Relaxed structures from a DFT study of Co on Zn's site at the prismatic stacking fault on (11-20) in ZnO (P63mc)

They can include metastable forms and reference structures, such as a clean host or a free molecule. Learned potentials proposed many of the starting structures, and made any amorphous part.

A guest at one site (CoO120Zn119, net moment 3 μB), relaxed in r2SCAN:
240
Lattice="10.4233 0 0 0 11.2085 0 -2.6058 0 24.4823" pbc="T T T"
Zn 0 0.933 0.694
O 3.232 0.934 0.694
Zn 5.211 0.934 0.695
O 8.445 0.934 0.694
O 0.627 4.67 0.694
Zn 2.605 4.67 0.694
O 5.838 4.67 0.694
Zn 7.817 4.67 0.694
Zn 0 6.538 0.694
O 3.232 6.538 0.694
Zn 5.211 6.538 0.694
O 8.444 6.538 0.694
O 0.627 10.274 0.694
Zn 2.605 10.274 0.694
O 5.838 10.274 0.694
Zn 7.817 10.275 0.694
O 0.627 1.867 2.312
Zn 2.605 1.868 2.312
O 5.838 1.867 2.312
Zn 7.817 1.868 2.312
Zn -0.001 3.735 2.312
O 3.233 3.736 2.312
Zn 5.211 3.735 2.311
O 8.444 3.736 2.312
O 0.627 7.472 2.312
Zn 2.605 7.473 2.311
O 5.839 7.471 2.312
Zn 7.817 7.473 2.311
Zn 0 9.34 2.312
O 3.233 9.341 2.312
Zn 5.211 9.34 2.312
O 8.444 9.341 2.312
Zn 0 0.932 3.929
O 3.233 0.935 3.93
Zn 5.211 0.932 3.93
O 8.444 0.935 3.93
O 0.627 4.668 3.929
Zn 2.606 4.671 3.929
O 5.839 4.668 3.929
Zn 7.817 4.671 3.929
Zn 0 6.536 3.929
O 3.233 6.539 3.929
Zn 5.211 6.536 3.929
O 8.444 6.539 3.929
O 0.627 10.273 3.93
Zn 2.606 10.276 3.929
O 5.839 10.273 3.93
Zn 7.817 10.276 3.929
O 0.627 1.864 5.548
Zn 2.606 1.871 5.547
O 5.839 1.864 5.548
Zn 7.818 1.871 5.547
Zn 0 3.732 5.547
O 3.233 3.739 5.548
Zn 5.212 3.732 5.547
O 8.445 3.739 5.548
O 0.628 7.469 5.548
Zn 2.606 7.476 5.547
O 5.839 7.468 5.548
Zn 7.818 7.476 5.547
Zn 0 9.336 5.547
O 3.233 9.343 5.548
Zn 5.212 9.336 5.547
O 8.445 9.343 5.548
Zn -0.001 0.923 7.161
O 3.235 0.942 7.165
Zn 5.211 0.923 7.161
O 8.447 0.942 7.165
O 0.629 4.662 7.165
Zn 2.605 4.68 7.161
O 5.841 4.662 7.165
Zn 7.817 4.68 7.161
Zn -0.001 6.527 7.161
O 3.235 6.546 7.164
Zn 5.211 6.527 7.161
O 8.447 6.546 7.165
O 0.629 10.266 7.165
Zn 2.605 10.285 7.161
O 5.841 10.266 7.165
Zn 7.817 10.285 7.161
O 0.64 1.858 8.777
Zn 2.616 1.877 8.792
O 5.851 1.858 8.777
Zn 7.828 1.877 8.792
Zn 0.01 3.726 8.792
O 3.245 3.745 8.777
Zn 5.222 3.726 8.792
O 8.457 3.745 8.777
O 0.64 7.463 8.777
Zn 2.616 7.481 8.792
O 5.851 7.463 8.777
Zn 7.828 7.481 8.792
Zn 0.01 9.33 8.792
O 3.245 9.349 8.777
Zn 5.222 9.33 8.792
O 8.457 9.349 8.777
Zn 0.029 0.966 10.378
O 3.269 0.993 10.385
Zn 5.24 0.966 10.378
O 8.481 0.993 10.385
O 0.663 4.609 10.386
Zn 2.634 4.636 10.378
O 5.875 4.61 10.386
Zn 7.846 4.636 10.378
Zn 0.028 6.571 10.378
O 3.269 6.597 10.385
Zn 5.24 6.571 10.378
O 8.481 6.597 10.385
O 0.663 10.214 10.386
Zn 2.634 10.241 10.378
O 5.875 10.214 10.386
Zn 7.846 10.241 10.378
O 0.663 0.995 12.248
O 5.875 0.995 12.248
O 3.269 4.611 12.249
O 8.481 4.611 12.249
O 0.663 6.599 12.248
O 5.875 6.599 12.248
O 3.269 10.215 12.249
O 8.481 10.215 12.249
Zn 2.634 0.968 12.256
Zn 7.846 0.968 12.256
Zn 0.029 4.638 12.256
Zn 5.24 4.638 12.256
Zn 2.634 6.572 12.256
Zn 7.846 6.572 12.256
Zn 0.029 10.242 12.256
Zn 5.24 10.242 12.256
Zn 0.01 1.878 13.842
Zn 5.222 1.878 13.842
Zn 2.616 3.727 13.842
Zn 7.828 3.727 13.842
Zn 0.01 7.482 13.842
Zn 5.222 7.482 13.842
Zn 2.616 9.331 13.842
Zn 7.828 9.331 13.842
O 3.246 1.859 13.857
O 8.457 1.859 13.857
O 0.64 3.746 13.857
O 5.851 3.746 13.857
O 3.245 7.464 13.857
O 8.457 7.464 13.857
O 0.64 9.35 13.857
O 5.851 9.35 13.857
O 0.629 0.942 15.469
Zn 2.605 0.924 15.473
O 5.841 0.942 15.469
Zn 7.817 0.924 15.473
Zn -0.001 4.681 15.473
O 3.235 4.663 15.47
Zn 5.211 4.681 15.473
O 8.446 4.663 15.469
O 0.629 6.547 15.469
Zn 2.605 6.528 15.473
O 5.841 6.547 15.469
Zn 7.817 6.528 15.473
Zn -0.001 10.285 15.473
O 3.235 10.267 15.469
Zn 5.211 10.285 15.473
O 8.446 10.267 15.469
Zn 0 1.872 17.087
O 3.233 1.864 17.086
Zn 5.212 1.872 17.087
O 8.445 1.865 17.086
O 0.628 3.74 17.086
Zn 2.606 3.733 17.087
O 5.839 3.74 17.086
Zn 7.818 3.733 17.087
Zn 0 7.476 17.087
O 3.233 7.469 17.086
Zn 5.212 7.476 17.087
O 8.445 7.469 17.086
O 0.627 9.344 17.086
Zn 2.606 9.337 17.087
O 5.839 9.344 17.086
Zn 7.818 9.337 17.087
O 0.627 0.936 18.705
Zn 2.605 0.933 18.705
O 5.839 0.935 18.704
Zn 7.818 0.933 18.705
O -1.979 4.669 18.705
Zn 0 4.671 18.705
O 3.233 4.669 18.705
Zn 5.211 4.672 18.705
O 0.627 6.54 18.705
Zn 2.605 6.537 18.704
O 5.839 6.54 18.704
Zn 7.817 6.537 18.705
O -1.979 10.273 18.704
Zn 0 10.276 18.705
O 3.233 10.273 18.705
Zn 5.211 10.276 18.705
O -1.979 1.867 20.323
Zn 0.001 1.868 20.324
O 3.234 1.869 20.32
Zn 5.211 1.869 20.321
O 0.627 3.736 20.322
Zn 2.605 3.735 20.323
O 5.839 3.737 20.323
Zn 7.817 3.735 20.323
O -1.979 7.471 20.323
Zn -0.001 7.473 20.323
O 3.233 7.471 20.322
Zn 5.211 7.473 20.322
O 0.627 9.341 20.322
Zn 2.605 9.339 20.322
O 5.839 9.341 20.322
Zn 7.818 9.34 20.323
O 0.626 0.934 21.941
Co 2.611 0.933 21.942
O 5.837 0.934 21.941
Zn 7.816 0.933 21.94
O -1.979 4.67 21.941
Zn 0 4.67 21.94
O 3.232 4.67 21.941
Zn 5.211 4.671 21.94
O 0.627 6.538 21.94
Zn 2.606 6.538 21.94
O 5.838 6.539 21.94
Zn 7.817 6.538 21.94
O -1.979 10.274 21.941
Zn 0.001 10.276 21.94
O 3.234 10.269 21.941
Zn 5.211 10.273 21.94
O -1.979 1.868 23.558
Zn 0 1.867 23.557
O 3.234 1.87 23.563
Zn 5.212 1.869 23.56
O 0.627 3.736 23.558
Zn 2.605 3.735 23.558
O 5.839 3.737 23.558
Zn 7.818 3.736 23.558
O -1.979 7.472 23.558
Zn -0.001 7.472 23.558
O 3.233 7.472 23.559
Zn 5.211 7.473 23.558
O 0.627 9.34 23.558
Zn 2.605 9.339 23.559
O 5.839 9.34 23.559
Zn 7.818 9.34 23.558

A guest at one site (CoO120Zn119, net moment 3 μB), relaxed in r2SCAN:
240
Lattice="10.4233 0 0 0 11.2085 0 -2.6058 0 24.4823" pbc="T T T"
Zn 0.001 0.934 0.694
O 3.234 0.935 0.694
Zn 5.213 0.934 0.694
O 8.445 0.935 0.694
O 0.628 4.67 0.694
Zn 2.607 4.671 0.694
O 5.84 4.67 0.694
Zn 7.818 4.671 0.694
Zn 0.001 6.538 0.694
O 3.234 6.539 0.693
Zn 5.213 6.538 0.693
O 8.446 6.539 0.693
O 0.628 10.275 0.694
Zn 2.607 10.275 0.693
O 5.84 10.274 0.694
Zn 7.818 10.275 0.694
O 0.628 1.868 2.312
Zn 2.607 1.869 2.311
O 5.84 1.868 2.312
Zn 7.819 1.869 2.312
Zn 0.001 3.736 2.312
O 3.234 3.737 2.312
Zn 5.213 3.736 2.311
O 8.446 3.737 2.312
O 0.628 7.472 2.312
Zn 2.607 7.473 2.311
O 5.84 7.472 2.311
Zn 7.819 7.473 2.311
Zn 0.001 9.34 2.312
O 3.234 9.341 2.311
Zn 5.213 9.34 2.311
O 8.446 9.341 2.312
Zn 0.002 0.933 3.93
O 3.235 0.935 3.929
Zn 5.213 0.933 3.929
O 8.446 0.936 3.93
O 0.629 4.669 3.93
Zn 2.607 4.671 3.93
O 5.84 4.668 3.93
Zn 7.819 4.672 3.929
Zn 0.002 6.537 3.929
O 3.235 6.539 3.929
Zn 5.213 6.537 3.929
O 8.446 6.54 3.929
O 0.629 10.273 3.93
Zn 2.607 10.276 3.928
O 5.841 10.273 3.929
Zn 7.819 10.276 3.929
O 0.629 1.865 5.549
Zn 2.608 1.871 5.547
O 5.842 1.864 5.548
Zn 7.82 1.872 5.548
Zn 0.002 3.733 5.548
O 3.235 3.739 5.548
Zn 5.214 3.732 5.547
O 8.447 3.74 5.548
O 0.63 7.469 5.548
Zn 2.608 7.475 5.547
O 5.841 7.468 5.548
Zn 7.82 7.476 5.547
Zn 0.003 9.337 5.548
O 3.236 9.343 5.547
Zn 5.214 9.336 5.547
O 8.447 9.344 5.548
Zn 0.002 0.924 7.163
O 3.238 0.941 7.164
Zn 5.214 0.923 7.161
O 8.449 0.943 7.167
O 0.631 4.662 7.165
Zn 2.607 4.678 7.162
O 5.843 4.661 7.165
Zn 7.819 4.681 7.161
Zn 0.001 6.528 7.161
O 3.237 6.543 7.163
Zn 5.214 6.526 7.16
O 8.448 6.546 7.165
O 0.632 10.267 7.166
Zn 2.608 10.285 7.159
O 5.843 10.266 7.164
Zn 7.819 10.286 7.161
O 0.644 1.86 8.778
Zn 2.62 1.876 8.792
O 5.853 1.857 8.779
Zn 7.83 1.878 8.794
Zn 0.012 3.728 8.793
O 3.247 3.744 8.78
Zn 5.224 3.726 8.793
O 8.459 3.746 8.778
O 0.642 7.464 8.777
Zn 2.618 7.477 8.79
O 5.854 7.462 8.776
Zn 7.83 7.482 8.792
Zn 0.013 9.332 8.793
O 3.249 9.345 8.773
Zn 5.226 9.33 8.791
O 8.461 9.35 8.776
Zn 0.036 0.976 10.383
O 3.268 0.976 10.379
Zn 5.238 0.96 10.376
O 8.487 0.998 10.388
O 0.665 4.612 10.386
Zn 2.636 4.635 10.382
O 5.877 4.611 10.386
Zn 7.847 4.638 10.379
Zn 0.03 6.573 10.378
O 3.271 6.598 10.385
Zn 5.241 6.571 10.378
O 8.483 6.599 10.386
O 0.663 10.217 10.389
Zn 2.632 10.232 10.372
O 5.886 10.212 10.382
Zn 7.856 10.244 10.378
O 5.874 0.994 12.248
O 8.481 4.612 12.249
O 0.665 6.602 12.248
O 5.877 6.599 12.248
O 3.285 10.21 12.239
Co 2.646 0.938 12.255
O 0.674 1.005 12.252
Zn 7.845 0.972 12.257
Zn 0.028 4.64 12.256
O 3.271 4.617 12.251
Zn 5.241 4.638 12.256
Zn 2.635 6.575 12.256
Zn 7.848 6.573 12.257
Zn 5.256 10.235 12.252
O 8.483 10.219 12.251
Zn 0.03 10.251 12.26
Zn 0.014 1.883 13.845
Zn 5.21 1.876 13.84
Zn 2.615 3.725 13.838
Zn 7.826 3.727 13.842
Zn 0.014 7.486 13.841
Zn 5.223 7.482 13.842
Zn 2.621 9.338 13.838
Zn 7.832 9.332 13.844
O 3.234 1.859 13.861
O 8.46 1.861 13.857
O 5.849 3.742 13.856
O 0.638 3.751 13.858
O 3.246 7.469 13.856
O 8.46 7.465 13.857
O 5.855 9.349 13.858
O 0.645 9.355 13.856
O 0.627 0.944 15.473
Zn 2.603 0.923 15.476
O 5.84 0.944 15.466
Zn 7.816 0.926 15.472
Zn -0.001 4.685 15.474
O 3.234 4.664 15.467
Zn 5.21 4.68 15.472
O 8.446 4.664 15.469
Zn 2.606 6.53 15.471
O 5.841 6.546 15.469
Zn 7.818 6.529 15.473
O 0.63 6.55 15.469
Zn 0 10.287 15.474
O 3.237 10.268 15.469
Zn 5.213 10.286 15.473
O 8.448 10.269 15.471
Zn -0.001 1.874 17.089
O 3.233 1.866 17.087
Zn 5.212 1.872 17.085
O 8.443 1.866 17.086
O 0.627 3.742 17.086
Zn 2.606 3.734 17.084
O 5.838 3.74 17.085
Zn 7.817 3.734 17.087
Zn 0.001 7.478 17.087
O 3.234 7.47 17.085
Zn 5.213 7.476 17.086
O 8.445 7.47 17.086
O 0.628 9.345 17.086
Zn 2.607 9.337 17.086
O 5.84 9.344 17.086
Zn 7.818 9.338 17.087
O 0.627 0.937 18.705
Zn 2.606 0.934 18.706
O 5.838 0.936 18.704
Zn 7.817 0.934 18.705
O -1.979 4.67 18.705
Zn 0 4.673 18.705
O 3.233 4.669 18.704
Zn 5.211 4.672 18.704
O 0.627 6.541 18.705
Zn 2.606 6.538 18.704
O 5.839 6.54 18.704
Zn 7.818 6.538 18.705
O -1.978 10.274 18.705
Zn 0 10.277 18.705
O 3.233 10.274 18.704
Zn 5.212 10.277 18.705
O -1.979 1.868 20.323
Zn 0 1.87 20.323
O 3.233 1.868 20.323
Zn 5.212 1.869 20.322
O 0.627 3.738 20.323
Zn 2.606 3.737 20.322
O 5.839 3.738 20.322
Zn 7.817 3.737 20.323
O -1.978 7.473 20.322
Zn 0 7.474 20.323
O 3.233 7.472 20.322
Zn 5.212 7.474 20.322
O 0.627 9.342 20.322
Zn 2.606 9.341 20.322
O 5.839 9.342 20.322
Zn 7.818 9.341 20.323
O 0.627 0.935 21.941
Zn 2.606 0.934 21.941
O 5.839 0.935 21.94
Zn 7.818 0.935 21.941
O -1.978 4.671 21.94
Zn 0 4.671 21.941
O 3.233 4.671 21.94
Zn 5.212 4.671 21.94
O 0.628 6.539 21.94
Zn 2.606 6.539 21.94
O 5.839 6.539 21.94
Zn 7.818 6.539 21.94
O -1.978 10.275 21.941
Zn 0 10.276 21.94
O 3.233 10.275 21.94
Zn 5.212 10.275 21.94
O -1.978 1.868 23.558
Zn 0 1.869 23.559
O 3.234 1.868 23.558
Zn 5.212 1.869 23.558
O 0.628 3.737 23.558
Zn 2.606 3.737 23.558
O 5.839 3.737 23.558
Zn 7.818 3.737 23.558
O -1.978 7.473 23.558
Zn 0 7.473 23.558
O 3.234 7.473 23.558
Zn 5.212 7.473 23.558
O 0.628 9.341 23.558
Zn 2.606 9.341 23.558
O 5.839 9.341 23.558
Zn 7.818 9.341 23.558

A guest at one site (CoO120Zn119, net moment 3 μB), relaxed in r2SCAN:
240
Lattice="10.4233 0 0 0 11.2085 0 -2.6058 0 24.4823" pbc="T T T"
Zn 0.001 0.934 0.693
O 3.234 0.935 0.693
Zn 5.213 0.934 0.693
O 8.446 0.935 0.693
O 0.629 4.67 0.694
Zn 2.607 4.671 0.693
O 5.84 4.67 0.693
Zn 7.819 4.671 0.693
Zn 0.001 6.538 0.693
O 3.234 6.539 0.693
Zn 5.213 6.539 0.693
O 8.446 6.539 0.693
O 0.629 10.275 0.693
Zn 2.607 10.275 0.693
O 5.84 10.275 0.693
Zn 7.819 10.275 0.693
O 0.629 1.868 2.311
Zn 2.607 1.869 2.311
O 5.84 1.868 2.311
Zn 7.819 1.869 2.311
Zn 0.001 3.736 2.311
O 3.234 3.737 2.311
Zn 5.213 3.736 2.311
O 8.446 3.737 2.311
O 0.629 7.472 2.311
Zn 2.607 7.473 2.311
O 5.84 7.472 2.311
Zn 7.819 7.473 2.311
Zn 0.001 9.34 2.311
O 3.234 9.341 2.311
Zn 5.213 9.34 2.311
O 8.446 9.341 2.311
Zn 0.002 0.933 3.929
O 3.235 0.936 3.929
Zn 5.213 0.933 3.928
O 8.446 0.936 3.929
O 0.629 4.669 3.929
Zn 2.607 4.672 3.928
O 5.84 4.669 3.929
Zn 7.819 4.672 3.929
Zn 0.002 6.537 3.929
O 3.235 6.54 3.929
Zn 5.213 6.537 3.929
O 8.446 6.54 3.929
O 0.629 10.273 3.929
Zn 2.607 10.276 3.929
O 5.84 10.273 3.929
Zn 7.819 10.276 3.929
O 0.629 1.865 5.548
Zn 2.608 1.872 5.546
O 5.841 1.865 5.547
Zn 7.819 1.872 5.547
Zn 0.002 3.733 5.547
O 3.235 3.74 5.547
Zn 5.214 3.733 5.547
O 8.447 3.74 5.548
O 0.629 7.469 5.548
Zn 2.608 7.476 5.547
O 5.841 7.469 5.548
Zn 7.819 7.476 5.547
Zn 0.002 9.337 5.547
O 3.235 9.344 5.547
Zn 5.214 9.337 5.547
O 8.447 9.344 5.548
Zn 0.001 0.923 7.16
O 3.237 0.942 7.164
Zn 5.213 0.923 7.16
O 8.448 0.942 7.164
O 0.631 4.662 7.165
Zn 2.607 4.681 7.16
O 5.843 4.662 7.164
Zn 7.819 4.681 7.16
Zn 0.001 6.528 7.161
O 3.237 6.546 7.165
Zn 5.213 6.528 7.16
O 8.448 6.547 7.164
O 0.631 10.266 7.165
Zn 2.607 10.285 7.16
O 5.843 10.266 7.164
Zn 7.819 10.285 7.16
O 0.642 1.859 8.776
Zn 2.618 1.877 8.791
O 5.853 1.859 8.776
Zn 7.83 1.878 8.791
Zn 0.012 3.727 8.792
O 3.247 3.745 8.775
Zn 5.224 3.727 8.791
O 8.459 3.746 8.777
O 0.641 7.463 8.777
Zn 2.618 7.481 8.792
O 5.853 7.463 8.777
Zn 7.829 7.482 8.792
Zn 0.012 9.331 8.792
O 3.247 9.349 8.776
Zn 5.224 9.331 8.792
O 8.459 9.35 8.777
Zn 0.03 0.967 10.377
O 3.271 0.994 10.384
Zn 5.242 0.967 10.377
O 8.483 0.994 10.385
O 0.665 4.61 10.386
Zn 2.636 4.636 10.376
O 5.877 4.61 10.385
Zn 7.848 4.637 10.378
Zn 0.029 6.571 10.378
O 3.271 6.597 10.386
Zn 5.242 6.571 10.378
O 8.482 6.598 10.385
O 0.665 10.215 10.385
Zn 2.636 10.241 10.377
O 5.877 10.215 10.385
Zn 7.848 10.242 10.378
O 0.665 0.995 12.248
O 5.878 0.994 12.247
O 3.27 4.607 12.248
O 8.482 4.611 12.248
O 0.665 6.599 12.248
O 5.876 6.597 12.249
O 3.271 10.214 12.247
O 8.483 10.215 12.248
Zn 2.636 0.966 12.254
Zn 7.849 0.968 12.255
Zn 0.031 4.637 12.257
Zn 5.241 4.637 12.255
Zn 2.635 6.569 12.257
Zn 7.847 6.571 12.256
Zn 0.03 10.242 12.256
Zn 5.242 10.242 12.255
Zn 0.014 1.881 13.841
Zn 5.226 1.877 13.842
Co 2.623 3.723 13.846
Zn 7.83 3.728 13.843
Zn 0.012 7.483 13.842
Zn 5.223 7.482 13.842
Zn 2.618 9.331 13.841
Zn 7.829 9.332 13.842
O 3.251 1.854 13.854
O 8.459 1.86 13.857
O 0.639 3.748 13.858
O 5.852 3.746 13.858
O 3.247 7.463 13.856
O 8.458 7.464 13.856
O 0.642 9.35 13.857
O 5.853 9.35 13.856
O 0.632 0.943 15.468
Zn 2.608 0.924 15.472
O 5.843 0.942 15.47
Zn 7.82 0.924 15.473
Zn 0.002 4.683 15.473
O 3.238 4.668 15.474
Zn 5.213 4.682 15.474
O 8.448 4.664 15.47
O 0.63 6.549 15.47
Zn 2.606 6.53 15.474
O 5.843 6.548 15.469
Zn 7.819 6.529 15.473
Zn 0.002 10.286 15.472
O 3.237 10.267 15.469
Zn 5.213 10.286 15.473
O 8.449 10.267 15.469
Zn 0.002 1.873 17.086
O 3.235 1.866 17.085
Zn 5.214 1.872 17.087
O 8.447 1.865 17.086
O 0.629 3.741 17.086
Zn 2.607 3.734 17.087
O 5.841 3.74 17.086
Zn 7.82 3.733 17.087
Zn 0.002 7.478 17.087
O 3.235 7.471 17.086
Zn 5.213 7.477 17.087
O 8.447 7.47 17.086
O 0.629 9.346 17.086
Zn 2.608 9.339 17.087
O 5.841 9.345 17.086
Zn 7.82 9.338 17.087
O 0.629 0.937 18.704
Zn 2.607 0.934 18.704
O 5.84 0.937 18.704
Zn 7.819 0.934 18.705
O -1.977 4.67 18.705
Zn 0.001 4.673 18.705
O 3.235 4.669 18.705
Zn 5.213 4.672 18.705
O 0.629 6.541 18.705
Zn 2.607 6.538 18.705
O 5.84 6.541 18.704
Zn 7.819 6.538 18.705
O -1.977 10.274 18.705
Zn 0.001 10.277 18.705
O 3.235 10.274 18.705
Zn 5.213 10.277 18.705
O -1.977 1.868 20.322
Zn 0.001 1.87 20.322
O 3.234 1.868 20.322
Zn 5.213 1.87 20.323
O 0.628 3.738 20.322
Zn 2.607 3.736 20.323
O 5.84 3.738 20.322
Zn 7.819 3.736 20.323
O -1.977 7.473 20.322
Zn 0.001 7.474 20.323
O 3.234 7.473 20.322
Zn 5.213 7.474 20.323
O 0.629 9.342 20.322
Zn 2.607 9.341 20.322
O 5.84 9.342 20.322
Zn 7.819 9.341 20.322
O 0.629 0.935 21.94
Zn 2.607 0.934 21.94
O 5.84 0.935 21.94
Zn 7.819 0.934 21.94
O -1.977 4.671 21.94
Zn 0.001 4.671 21.94
O 3.234 4.671 21.94
Zn 5.213 4.671 21.94
O 0.629 6.539 21.94
Zn 2.607 6.539 21.94
O 5.84 6.539 21.94
Zn 7.819 6.539 21.94
O -1.977 10.275 21.94
Zn 0.001 10.276 21.94
O 3.234 10.275 21.94
Zn 5.213 10.275 21.94
O -1.977 1.868 23.558
Zn 0.001 1.869 23.558
O 3.234 1.868 23.558
Zn 5.213 1.869 23.558
O 0.629 3.737 23.558
Zn 2.607 3.737 23.558
O 5.84 3.737 23.558
Zn 7.819 3.737 23.558
O -1.977 7.473 23.558
Zn 0.001 7.473 23.558
O 3.234 7.473 23.558
Zn 5.213 7.473 23.558
O 0.629 9.341 23.558
Zn 2.607 9.341 23.558
O 5.84 9.341 23.558
Zn 7.819 9.341 23.558

A guest at one site (CoO120Zn119, net moment 3 μB), relaxed in r2SCAN:
240
Lattice="10.4233 0 0 0 11.2085 0 -2.6058 0 24.4823" pbc="T T T"
Zn 0.001 0.934 0.693
O 3.234 0.935 0.693
Zn 5.212 0.934 0.693
O 8.445 0.935 0.693
O 0.628 4.67 0.693
Zn 2.607 4.671 0.693
O 5.84 4.67 0.693
Zn 7.818 4.671 0.693
Zn 0.001 6.538 0.693
O 3.234 6.539 0.693
Zn 5.212 6.538 0.693
O 8.445 6.539 0.693
O 0.628 10.274 0.693
Zn 2.607 10.275 0.693
O 5.84 10.274 0.693
Zn 7.818 10.275 0.693
O 0.628 1.868 2.311
Zn 2.607 1.869 2.311
O 5.84 1.868 2.311
Zn 7.818 1.869 2.311
Zn 0.001 3.736 2.311
O 3.234 3.737 2.311
Zn 5.213 3.736 2.311
O 8.446 3.737 2.311
O 0.628 7.472 2.311
Zn 2.607 7.473 2.311
O 5.84 7.472 2.311
Zn 7.818 7.473 2.311
Zn 0.001 9.34 2.311
O 3.234 9.341 2.311
Zn 5.213 9.34 2.311
O 8.446 9.341 2.311
Zn 0.001 0.933 3.929
O 3.234 0.936 3.929
Zn 5.213 0.933 3.929
O 8.446 0.936 3.929
O 0.628 4.669 3.929
Zn 2.607 4.672 3.929
O 5.84 4.669 3.929
Zn 7.819 4.672 3.929
Zn 0.001 6.537 3.929
O 3.234 6.54 3.929
Zn 5.213 6.537 3.929
O 8.446 6.54 3.929
O 0.628 10.273 3.929
Zn 2.607 10.276 3.929
O 5.84 10.273 3.929
Zn 7.819 10.276 3.929
O 0.629 1.865 5.548
Zn 2.607 1.872 5.546
O 5.841 1.865 5.547
Zn 7.819 1.872 5.547
Zn 0.002 3.733 5.547
O 3.235 3.74 5.548
Zn 5.213 3.733 5.547
O 8.446 3.74 5.548
O 0.629 7.469 5.548
Zn 2.607 7.476 5.547
O 5.84 7.469 5.548
Zn 7.819 7.476 5.547
Zn 0.002 9.337 5.547
O 3.235 9.344 5.547
Zn 5.213 9.337 5.547
O 8.446 9.344 5.548
Zn 0.001 0.924 7.16
O 3.236 0.942 7.164
Zn 5.212 0.924 7.16
O 8.448 0.942 7.164
O 0.63 4.662 7.164
Zn 2.607 4.681 7.16
O 5.842 4.662 7.164
Zn 7.818 4.681 7.161
Zn 0.001 6.528 7.16
O 3.236 6.546 7.164
Zn 5.213 6.528 7.16
O 8.448 6.546 7.164
O 0.63 10.267 7.164
Zn 2.607 10.285 7.16
O 5.842 10.267 7.164
Zn 7.818 10.285 7.16
O 0.641 1.859 8.777
Zn 2.617 1.878 8.791
O 5.853 1.859 8.776
Zn 7.829 1.878 8.791
Zn 0.012 3.727 8.792
O 3.247 3.746 8.777
Zn 5.223 3.727 8.792
O 8.459 3.746 8.777
O 0.641 7.463 8.777
Zn 2.617 7.482 8.791
O 5.853 7.463 8.776
Zn 7.829 7.482 8.791
Zn 0.012 9.331 8.791
O 3.247 9.35 8.776
Zn 5.223 9.331 8.791
O 8.458 9.35 8.777
Zn 0.03 0.967 10.377
O 3.271 0.994 10.384
Zn 5.242 0.967 10.377
O 8.482 0.994 10.385
O 0.665 4.611 10.385
Zn 2.636 4.638 10.378
O 5.876 4.611 10.385
Zn 7.847 4.637 10.378
Zn 0.03 6.572 10.378
O 3.271 6.599 10.385
Zn 5.242 6.572 10.378
O 8.482 6.599 10.385
O 0.665 10.215 10.385
Zn 2.636 10.241 10.377
O 5.876 10.214 10.385
Zn 7.847 10.242 10.378
O 0.665 0.994 12.248
O 5.878 0.994 12.248
O 3.271 4.611 12.248
O 8.483 4.611 12.248
O 0.665 6.599 12.248
O 5.877 6.599 12.248
O 3.27 10.215 12.248
O 8.483 10.214 12.248
Zn 2.636 0.968 12.254
Zn 7.848 0.967 12.256
Zn 0.03 4.637 12.255
Zn 5.241 4.638 12.256
Zn 2.635 6.572 12.255
Zn 7.847 6.572 12.256
Zn 0.03 10.241 12.255
Zn 5.241 10.242 12.255
Zn 0.013 1.877 13.842
Zn 5.224 1.879 13.84
Zn 2.617 3.727 13.841
Zn 7.83 3.727 13.842
Zn 0.012 7.482 13.842
Zn 5.223 7.482 13.841
Zn 2.617 9.331 13.841
Zn 7.83 9.332 13.842
O 3.249 1.862 13.852
O 8.458 1.859 13.857
O 0.641 3.745 13.857
O 5.853 3.746 13.857
O 3.247 7.463 13.856
O 8.458 7.463 13.857
O 0.641 9.35 13.857
O 5.853 9.35 13.856
O 0.629 0.943 15.469
Co 2.612 0.923 15.471
O 5.841 0.943 15.469
Zn 7.818 0.924 15.473
Zn 0.001 4.681 15.473
O 3.236 4.663 15.469
Zn 5.212 4.681 15.473
O 8.448 4.663 15.469
O 0.631 6.547 15.469
Zn 2.607 6.528 15.473
O 5.842 6.547 15.469
Zn 7.818 6.528 15.473
Zn 0.002 10.287 15.473
O 3.238 10.263 15.469
Zn 5.213 10.284 15.473
O 8.448 10.267 15.469
Zn 0.002 1.872 17.086
O 3.235 1.867 17.088
Zn 5.212 1.873 17.087
O 8.446 1.865 17.086
O 0.629 3.74 17.086
Zn 2.607 3.733 17.087
O 5.841 3.74 17.086
Zn 7.819 3.733 17.087
Zn 0.002 7.476 17.086
O 3.234 7.469 17.086
Zn 5.213 7.476 17.087
O 8.446 7.469 17.086
O 0.629 9.344 17.086
Zn 2.607 9.337 17.087
O 5.841 9.344 17.086
Zn 7.82 9.337 17.087
O 0.628 0.936 18.704
Zn 2.606 0.933 18.704
O 5.84 0.936 18.704
Zn 7.819 0.933 18.705
O -1.978 4.669 18.705
Zn 0.001 4.672 18.705
O 3.234 4.669 18.704
Zn 5.213 4.672 18.705
O 0.628 6.54 18.704
Zn 2.607 6.537 18.705
O 5.84 6.54 18.704
Zn 7.818 6.537 18.705
O -1.978 10.273 18.705
Zn 0.001 10.276 18.705
O 3.234 10.273 18.704
Zn 5.213 10.276 18.705
O -1.978 1.868 20.322
Zn 0.001 1.869 20.322
O 3.234 1.868 20.322
Zn 5.212 1.869 20.322
O 0.628 3.737 20.322
Zn 2.607 3.736 20.322
O 5.839 3.737 20.322
Zn 7.818 3.736 20.323
O -1.978 7.472 20.322
Zn 0.001 7.473 20.322
O 3.234 7.472 20.322
Zn 5.212 7.473 20.322
O 0.628 9.341 20.322
Zn 2.607 9.34 20.322
O 5.839 9.341 20.322
Zn 7.818 9.34 20.322
O 0.628 0.935 21.94
Zn 2.606 0.934 21.94
O 5.839 0.935 21.94
Zn 7.818 0.934 21.94
O -1.978 4.67 21.94
Zn 0.001 4.671 21.94
O 3.234 4.67 21.94
Zn 5.212 4.671 21.94
O 0.628 6.539 21.94
Zn 2.606 6.538 21.94
O 5.84 6.539 21.94
Zn 7.818 6.538 21.94
O -1.978 10.275 21.94
Zn 0.001 10.275 21.94
O 3.234 10.275 21.94
Zn 5.212 10.275 21.94
O -1.978 1.868 23.558
Zn 0.001 1.869 23.558
O 3.234 1.868 23.558
Zn 5.212 1.869 23.558
O 0.628 3.737 23.558
Zn 2.606 3.736 23.558
O 5.84 3.737 23.558
Zn 7.818 3.736 23.558
O -1.978 7.472 23.558
Zn 0.001 7.473 23.558
O 3.234 7.472 23.558
Zn 5.212 7.473 23.558
O 0.628 9.341 23.558
Zn 2.606 9.34 23.558
O 5.84 9.341 23.558
Zn 7.818 9.34 23.558
